Relaxed structures from a DFT study of Mo(110) under a methylated silica monolayer that faces it with 4 metal-bound oxygens per Si8O12 cell

They can include metastable forms and reference structures, such as a clean host or a free molecule. Learned potentials proposed many of the starting structures, and made any amorphous part.

A slab (C4H12Mo48O16Si8), relaxed in r2SCAN+rVV10 with the first 24 atoms held:
88
Lattice="5.4447 7.7 0 -7.2596 5.1333 0 0 0 30" pbc="T T F"
Mo 0 0 7.5
Mo -3.63 2.567 7.5
Mo -0.907 2.567 7.5
Mo 1.815 2.567 7.5
Mo -4.537 5.133 7.5
Mo -1.815 5.133 7.5
Mo 0.907 5.133 7.5
Mo 3.63 5.133 7.5
Mo -2.722 7.7 7.5
Mo 0 7.7 7.5
Mo 2.722 7.7 7.5
Mo -0.907 10.267 7.5
Mo -1.815 1.283 9.723
Mo 0.907 1.283 9.723
Mo -5.445 3.85 9.723
Mo -2.722 3.85 9.723
Mo 0 3.85 9.723
Mo 2.722 3.85 9.723
Mo -3.63 6.417 9.723
Mo -0.907 6.417 9.723
Mo 1.815 6.417 9.723
Mo 4.537 6.417 9.723
Mo -1.815 8.983 9.723
Mo 0.907 8.983 9.723
Mo -0.891 2.559 11.912
Mo -2.714 7.699 11.926
Mo -0.919 10.266 11.945
Mo -7.255 5.136 11.976
Mo -4.54 5.129 11.965
Mo -1.799 5.13 11.956
Mo 0.916 5.13 11.963
Mo -5.433 7.687 11.967
Mo 0.014 7.688 11.979
Mo 2.742 7.694 11.973
Mo -3.621 10.261 11.977
Mo 1.832 10.252 11.952
Mo -2.636 3.808 14.02
Mo 0.787 1.343 14.114
Mo 0.081 3.847 14.106
Mo -5.318 3.854 14.107
Mo -3.577 6.381 14.133
Mo -1.029 6.476 14.1
Mo -4.503 8.932 14.057
Mo 3.69 8.903 14.136
Mo 0.857 9.084 14.094
Mo 1.911 6.372 14.23
Mo -1.693 8.965 14.162
Mo -2.78 11.464 14.157
O 0.17 5.543 15.633
O -5.196 5.569 15.582
O 2.086 8.24 15.635
O -2.131 10.211 15.846
O -4.244 9.162 17.006
O -1.939 4.838 17.104
Si -0.342 5.118 17.12
Si -5.43 5.471 17.193
Si 2.189 8.628 17.216
Si -2.672 9.562 17.213
O -2.603 2.386 17.415
O -6.975 5.12 17.475
O 0.454 3.79 17.605
O -1.853 8.238 17.681
O -4.452 4.322 17.778
O -5.113 6.868 17.933
O 3.117 7.523 17.944
O 0.738 8.727 17.913
Si 1.956 3.338 18.045
Si -2.904 3.87 17.99
O -0.093 6.289 18.206
O -2.569 10.621 18.445
Si 4.596 7.111 18.478
Si -0.492 7.841 18.481
C 2.259 3.848 19.79
C -2.5 3.962 19.788
H 2.118 4.926 19.899
H -1.446 3.74 19.966
H -3.988 8.736 20.113
H -0.655 1.115 20.217
H -2.708 4.961 20.178
C 4.859 7.725 20.194
C -0.705 8.116 20.288
H -3.101 3.248 20.355
H 1.556 3.342 20.455
H -0.961 9.16 20.482
H -6.858 4.874 20.564
H -1.506 7.492 20.689
H 0.212 7.878 20.831
H 4.11 7.323 20.879

A slab (C4H12Mo48O16Si8), relaxed in r2SCAN+rVV10 with the first 24 atoms held:
88
Lattice="5.4447 7.7 0 -7.2596 5.1333 0 0 0 30" pbc="T T F"
Mo 0 0 7.5
Mo -3.63 2.567 7.5
Mo -0.907 2.567 7.5
Mo 1.815 2.567 7.5
Mo -4.537 5.133 7.5
Mo -1.815 5.133 7.5
Mo 0.907 5.133 7.5
Mo 3.63 5.133 7.5
Mo -2.722 7.7 7.5
Mo 0 7.7 7.5
Mo 2.722 7.7 7.5
Mo -0.907 10.267 7.5
Mo -1.815 1.283 9.723
Mo 0.907 1.283 9.723
Mo -5.445 3.85 9.723
Mo -2.722 3.85 9.723
Mo 0 3.85 9.723
Mo 2.722 3.85 9.723
Mo -3.63 6.417 9.723
Mo -0.907 6.417 9.723
Mo 1.815 6.417 9.723
Mo 4.537 6.417 9.723
Mo -1.815 8.983 9.723
Mo 0.907 8.983 9.723
Mo 0.91 5.124 11.942
Mo 3.638 5.147 11.946
Mo 5.437 7.703 11.94
Mo -0.898 10.267 11.946
Mo -3.63 2.567 11.979
Mo -0.898 2.575 11.957
Mo 1.816 2.568 11.965
Mo -4.539 5.121 11.961
Mo -1.818 5.136 11.952
Mo -2.721 7.698 11.96
Mo -0.009 7.69 11.951
Mo 2.723 7.702 11.963
Mo -2.65 3.757 14.149
Mo 2.683 3.842 14.096
Mo -5.542 3.935 14.115
Mo -0.098 3.896 14.118
Mo -6.236 6.404 14.123
Mo -3.566 6.425 14.095
Mo -0.79 6.377 14.117
Mo 1.765 6.518 14.113
Mo 3.638 8.929 14.098
Mo -1.947 8.986 14.117
Mo 0.897 9.027 14.11
Mo -2.645 11.463 14.118
O 1.184 3.055 15.62
O 3.374 7.2 15.63
O 1.037 10.686 15.641
O -1.977 7.283 15.658
Si 0.903 2.975 17.222
Si -4.192 3.541 17.153
O -2.637 3.981 17.186
Si 3.44 6.877 17.222
Si -1.536 7.531 17.203
O 0.034 7.931 17.251
O -5.162 4.788 17.493
O 2.854 5.398 17.512
O 0.209 1.559 17.568
O -0.053 4.191 17.696
O -2.407 8.735 17.838
O -2.313 11.951 17.813
O 2.571 7.991 18.012
O -1.717 6.224 18.139
O -4.97 8.102 18.063
Si -1.538 4.614 18.2
Si -6.553 5.27 18.184
O 1.019 10.113 18.292
Si 1.067 8.491 18.374
Si -3.855 9.249 18.355
C -1.815 4.028 19.925
H -1.734 2.938 19.963
C -6.313 5.362 20.008
H 0.613 6.861 20.139
C 0.604 7.951 20.072
C -3.741 9.625 20.155
H -2.811 4.304 20.279
H -5.539 6.094 20.25
H -0.4 8.295 20.329
H -2.997 10.405 20.334
H -5.997 4.392 20.4
H 0.026 0.521 20.517
H 2.56 4.839 20.547
H -1.079 4.449 20.613
H -3.444 8.739 20.719
H 1.302 8.346 20.813

A slab (C4H12Mo48O16Si8), relaxed in r2SCAN+rVV10 with the first 24 atoms held:
88
Lattice="5.4447 7.7 0 -7.2596 5.1333 0 0 0 30" pbc="T T F"
Mo 0 0 7.5
Mo -3.63 2.567 7.5
Mo -0.907 2.567 7.5
Mo 1.815 2.567 7.5
Mo -4.537 5.133 7.5
Mo -1.815 5.133 7.5
Mo 0.907 5.133 7.5
Mo 3.63 5.133 7.5
Mo -2.722 7.7 7.5
Mo 0 7.7 7.5
Mo 2.722 7.7 7.5
Mo -0.907 10.267 7.5
Mo -1.815 1.283 9.723
Mo 0.907 1.283 9.723
Mo -5.445 3.85 9.723
Mo -2.722 3.85 9.723
Mo 0 3.85 9.723
Mo 2.722 3.85 9.723
Mo -3.63 6.417 9.723
Mo -0.907 6.417 9.723
Mo 1.815 6.417 9.723
Mo 4.537 6.417 9.723
Mo -1.815 8.983 9.723
Mo 0.907 8.983 9.723
Mo 1.802 2.568 11.946
Mo -7.245 5.129 11.924
Mo 0.016 7.696 11.915
Mo -3.624 2.567 11.965
Mo -0.899 2.562 11.971
Mo -4.523 5.123 11.982
Mo -1.797 5.131 11.968
Mo 0.912 5.136 11.975
Mo -2.704 7.686 11.953
Mo 2.736 7.684 11.962
Mo -3.631 10.26 11.968
Mo -0.892 10.263 11.962
Mo -1.727 8.94 14.03
Mo 3.661 8.927 14.036
Mo -0.856 6.331 14.133
Mo -3.69 6.512 14.094
Mo 1.694 6.479 14.118
Mo -4.415 8.985 14.113
Mo 1.01 8.978 14.105
Mo -2.666 11.516 14.138
Mo -0.129 11.611 14.121
Mo -2.629 3.798 14.239
Mo -0.077 3.766 14.156
Mo -6.231 6.393 14.168
O 2.989 5.581 15.577
O -2.44 5.691 15.638
O 1.087 10.695 15.633
O 0.54 2.536 15.815
O -0.641 9.243 17.024
Si 0.605 10.279 17.134
O -1.149 1.024 17.188
Si 2.843 5.601 17.203
Si -2.314 6.112 17.21
Si 0.136 2.018 17.282
O -2.649 7.68 17.405
O 1.635 4.638 17.658
O -0.815 5.791 17.731
O 2.42 7.053 17.758
O -3.016 10.245 17.844
O 1.852 9.62 17.918
O -5.856 6.418 17.972
Si -1.95 9.024 17.976
O -0.006 11.502 17.998
O -3.384 5.317 18.114
Si 3.006 8.508 18.161
O -0.386 3.219 18.254
Si 0.202 4.725 18.422
Si -4.941 5.23 18.575
C -1.45 8.851 19.742
H -0.732 8.035 19.854
C 3.476 8.515 19.944
H -0.982 9.77 20.103
H -1.498 1.757 20.228
C 0.421 5.161 20.198
H 4.174 7.7 20.15
H 0.905 6.135 20.294
C -5.033 5.253 20.414
H -2.313 8.637 20.376
H 2.595 8.369 20.574
H 1.049 4.423 20.702
H -0.539 5.206 20.716
H -4.408 4.465 20.841
H -6.058 5.102 20.76
H -4.687 6.211 20.809

A slab (C4H12Mo48O16Si8), relaxed in r2SCAN+rVV10 with the first 24 atoms held:
88
Lattice="5.4447 7.7 0 -7.2596 5.1333 0 0 0 30" pbc="T T F"
Mo 0 0 7.5
Mo -3.63 2.567 7.5
Mo -0.907 2.567 7.5
Mo 1.815 2.567 7.5
Mo -4.537 5.133 7.5
Mo -1.815 5.133 7.5
Mo 0.907 5.133 7.5
Mo 3.63 5.133 7.5
Mo -2.722 7.7 7.5
Mo 0 7.7 7.5
Mo 2.722 7.7 7.5
Mo -0.907 10.267 7.5
Mo -1.815 1.283 9.723
Mo 0.907 1.283 9.723
Mo -5.445 3.85 9.723
Mo -2.722 3.85 9.723
Mo 0 3.85 9.723
Mo 2.722 3.85 9.723
Mo -3.63 6.417 9.723
Mo -0.907 6.417 9.723
Mo 1.815 6.417 9.723
Mo 4.537 6.417 9.723
Mo -1.815 8.983 9.723
Mo 0.907 8.983 9.723
Mo -3.62 2.572 11.937
Mo -1.815 5.125 11.934
Mo 3.621 5.14 11.922
Mo -0.905 2.567 11.966
Mo 1.81 2.577 11.972
Mo 0.913 5.146 11.955
Mo -4.562 5.15 11.976
Mo -2.736 7.709 11.966
Mo 0.002 7.699 11.963
Mo 2.708 7.694 11.955
Mo 5.432 7.7 11.959
Mo -0.915 10.275 11.964
Mo -1.884 9.049 14.045
Mo -1.794 1.338 14.091
Mo -0.054 3.817 14.092
Mo -2.81 3.919 14.134
Mo 2.605 3.855 14.129
Mo 1.915 6.336 14.114
Mo -3.497 6.372 14.11
Mo -0.941 6.483 14.11
Mo 4.494 6.547 14.107
Mo 0.85 8.998 14.134
Mo 0.088 11.423 14.115
Mo 0.9 1.283 14.226
O 0.639 7.213 15.6
O -4.745 7.262 15.621
O -1.576 3.084 15.656
O -1.189 12.167 15.665
O -1.95 9.93 16.919
Si -1.469 11.478 17.112
Si -1.959 2.974 17.233
Si 0.595 6.885 17.196
Si -4.464 7.406 17.221
O 0.02 5.391 17.438
O -2.891 7.598 17.507
O 2.857 9.214 17.513
O -3.003 4.137 17.654
O 1.953 3.526 17.794
O 2.055 6.827 17.892
O 4.674 7.221 17.88
O -0.334 7.995 17.919
O -4.878 6.056 17.993
Si -1.799 8.69 17.983
O -0.147 11.317 18.038
O -0.625 3.022 18.158
Si 0.547 4.135 18.337
Si 3.244 7.849 18.308
Si -4.352 4.585 18.439
C -2.144 9.247 19.707
H -3.141 9.692 19.76
H -1.416 9.986 20.045
C 0.736 4.588 20.112
C 3.26 8.134 20.129
H 1.506 5.351 20.238
C -4.047 4.527 20.254
H -1.448 1.198 20.385
H -2.117 8.399 20.396
H -0.2 4.983 20.513
H -3.239 5.21 20.528
H 2.28 8.47 20.476
H -3.755 3.523 20.568
H 1.018 3.716 20.706
H 3.519 7.222 20.672
H -4.939 4.815 20.814

A slab (C4H12Mo48O16Si8), relaxed in r2SCAN+rVV10 with the first 24 atoms held:
88
Lattice="5.4447 7.7 0 -7.2596 5.1333 0 0 0 30" pbc="T T F"
Mo 0 0 7.5
Mo -3.63 2.567 7.5
Mo -0.907 2.567 7.5
Mo 1.815 2.567 7.5
Mo -4.537 5.133 7.5
Mo -1.815 5.133 7.5
Mo 0.907 5.133 7.5
Mo 3.63 5.133 7.5
Mo -2.722 7.7 7.5
Mo 0 7.7 7.5
Mo 2.722 7.7 7.5
Mo -0.907 10.267 7.5
Mo -1.815 1.283 9.723
Mo 0.907 1.283 9.723
Mo -5.445 3.85 9.723
Mo -2.722 3.85 9.723
Mo 0 3.85 9.723
Mo 2.722 3.85 9.723
Mo -3.63 6.417 9.723
Mo -0.907 6.417 9.723
Mo 1.815 6.417 9.723
Mo 4.537 6.417 9.723
Mo -1.815 8.983 9.723
Mo 0.907 8.983 9.723
Mo -0.898 2.554 11.915
Mo -2.729 7.712 11.946
Mo -0.899 10.254 11.924
Mo -7.24 5.127 11.962
Mo -4.532 5.137 11.967
Mo -1.795 5.121 11.953
Mo 0.915 5.117 11.969
Mo -5.446 7.695 11.975
Mo 0.015 7.69 11.982
Mo 2.724 7.695 11.965
Mo -3.623 10.261 11.971
Mo 1.823 10.254 11.962
Mo -2.652 3.783 14.028
Mo -2.66 11.541 14.034
Mo 0.809 1.378 14.118
Mo 0.097 3.83 14.134
Mo -3.592 6.301 14.111
Mo -1.019 6.444 14.094
Mo 3.668 8.888 14.106
Mo 0.807 9.087 14.122
Mo 0.052 11.509 14.138
Mo 2.777 3.95 14.156
Mo 1.893 6.348 14.238
Mo -1.752 8.878 14.169
O 0.173 5.536 15.635
O -5.175 5.59 15.578
O 2.078 8.25 15.636
O -3.114 8.934 15.815
O -2.572 2.663 17.031
Si 2.31 8.843 17.137
Si -0.178 5.282 17.209
Si -5.238 5.725 17.204
O -2.243 11.015 17.204
Si -2.759 9.475 17.287
O -1.767 5.078 17.41
O 0.624 3.976 17.73
O -4.73 7.186 17.652
O -4.31 4.569 17.845
O -6.747 5.644 17.765
O 3.347 7.885 17.919
Si -2.804 3.971 17.98
O -1.648 8.517 17.973
O 0.953 9.013 18.001
O 0.221 6.558 18.106
Si 4.781 7.174 18.169
O -4.068 9.563 18.255
Si 1.969 3.373 18.42
Si -0.221 8.051 18.574
C -2.477 3.563 19.748
H -1.468 3.16 19.865
C -2.335 11.869 19.954
H -3.187 2.816 20.111
C 1.629 3.02 20.195
H 4.187 5.983 20.238
H -1.337 11.476 20.166
H 0.869 2.241 20.292
H -2.566 4.45 20.379
C -0.277 8.119 20.414
H 4.771 7.617 20.582
H 1.269 3.911 20.713
H -4.726 7.806 20.7
H -1.066 7.471 20.8
H 0.673 7.789 20.841
H -0.477 9.132 20.767

A slab (C4H16O16Si8), relaxed in r2SCAN+rVV10 with the first 44 atoms held:
44
Lattice="5.4447 7.7 0 -7.2596 5.1333 0 0 0 30" pbc="T T F"
Si -3.59 9.878 17.912
H -2.347 3.975 16.731
H -4.681 8.332 16.742
H 0.146 2.435 16.761
O -2.415 3.006 16.777
H -2.463 6.544 16.767
O -3.795 8.73 16.783
O 0.992 2.28 17.198
O -2.035 5.791 17.194
O 2.016 8.517 17.738
O -2.086 10.436 17.739
O 2.566 5.926 17.796
O 0.542 10.758 17.804
Si -3.416 2.422 17.912
O -6.574 5.048 18.436
O 0.127 6.854 18.381
Si 1.727 7.12 18.517
Si -0.86 11.146 18.534
Si 0.948 1.487 18.63
Si -1.266 6.089 18.608
O -0.945 4.652 19.267
O -4.857 6.804 19.301
O -2.819 2.779 19.395
O -3.728 9.202 19.398
O -0.231 2.112 19.548
O -2.222 6.993 19.554
Si -1.353 3.227 19.942
Si -3.647 7.675 19.956
C 2.215 7.238 20.294
C -0.81 10.605 20.299
H 3.279 7.477 20.378
H -0.71 9.517 20.355
H 2.041 6.289 20.806
H 1.656 8.021 20.809
H -1.724 10.882 20.828
H 0.043 11.05 20.815
C -1.426 3.385 21.773
C -3.798 7.707 21.788
H -2.176 4.122 22.066
H -4.736 8.178 22.09
H -1.688 2.432 22.235
H -0.464 3.705 22.178
H -3.78 6.698 22.203
H -2.977 8.272 22.234

A slab (C4H16O16Si8), relaxed in r2SCAN+rVV10 with the first 44 atoms held:
44
Lattice="5.4447 7.7 0 -7.2596 5.1333 0 0 0 30" pbc="T T F"
Si 0.305 10.52 17.905
H 0.858 3.595 16.736
H -4.034 4.347 16.723
O -4.925 3.96 16.771
O 0.934 4.564 16.778
H -1.575 5.092 16.756
H -6.301 6.178 16.76
O 0.529 1.792 17.194
O -2.427 5.245 17.183
O 1.971 6.746 17.731
O -1.204 9.974 17.732
O 1.4 9.331 17.795
O -3.83 9.63 17.79
Si 1.947 5.142 17.906
O -2.143 7.637 18.369
O 3.836 8.42 18.419
Si 2.236 8.14 18.524
Si -2.425 9.234 18.509
Si -0.213 1.488 18.621
Si -2.402 6.069 18.597
O -0.526 2.922 19.291
O -3.864 5.894 19.257
O 1.355 4.789 19.392
O 0.444 11.201 19.388
O -1.231 5.468 19.543
O -6.496 5.716 19.544
Si -0.111 4.353 19.947
Si -5.068 5.033 19.935
C 1.716 8.01 20.29
C -2.476 9.73 20.287
H 0.657 7.745 20.351
H -2.599 10.813 20.373
H 2.282 7.24 20.818
H 1.856 8.963 20.804
H -3.316 9.253 20.797
H -1.552 9.459 20.803
C -0.037 4.22 21.779
C -4.891 5.019 21.765
H 0.717 3.491 22.083
H -3.947 4.555 22.057
H -0.997 3.902 22.19
H -5.702 4.456 22.229
H 0.223 5.181 22.227
H -4.906 6.033 22.169

A slab (C4H16O16Si8), relaxed in r2SCAN+rVV10 with the first 44 atoms held:
44
Lattice="5.4447 7.7 0 -7.2596 5.1333 0 0 0 30" pbc="T T F"
Si -0.256 10.393 17.906
H -6.027 4.446 16.531
H -0.363 4.787 16.57
O 0.087 11.482 16.732
O 0.494 4.385 16.754
H 0.213 2.521 16.937
H -3.68 4.654 16.912
O 0.067 1.619 17.269
O -2.873 5.071 17.258
O 1.461 6.671 17.734
O -1.757 9.828 17.72
O 2.88 4.39 17.79
O 0.868 9.243 17.795
Si 1.423 5.068 17.917
O -2.73 7.497 18.345
O 3.313 8.366 18.426
Si 1.725 8.069 18.532
Si -2.981 9.089 18.505
Si -2.977 5.928 18.628
Si -0.732 1.432 18.664
O -4.421 5.788 19.348
O -1.068 2.843 19.388
O 0.79 4.73 19.378
O -0.153 11.116 19.36
O 0.192 0.495 19.62
O -1.784 5.403 19.6
Si -0.658 4.295 19.993
Si -5.646 4.925 19.979
H 0.133 7.653 20.346
C 1.188 7.934 20.293
C -3.019 9.583 20.283
H -3.122 10.667 20.375
H 1.761 7.175 20.829
H 1.312 8.891 20.806
H -3.865 9.117 20.793
H -2.101 9.291 20.797
C -0.513 4.212 21.824
C -5.472 4.809 21.806
H 0.253 3.493 22.12
H -4.531 4.323 22.072
H -0.241 5.186 22.236
H -0.843 11.928 22.239
H -1.457 3.904 22.278
H -5.48 5.799 22.265
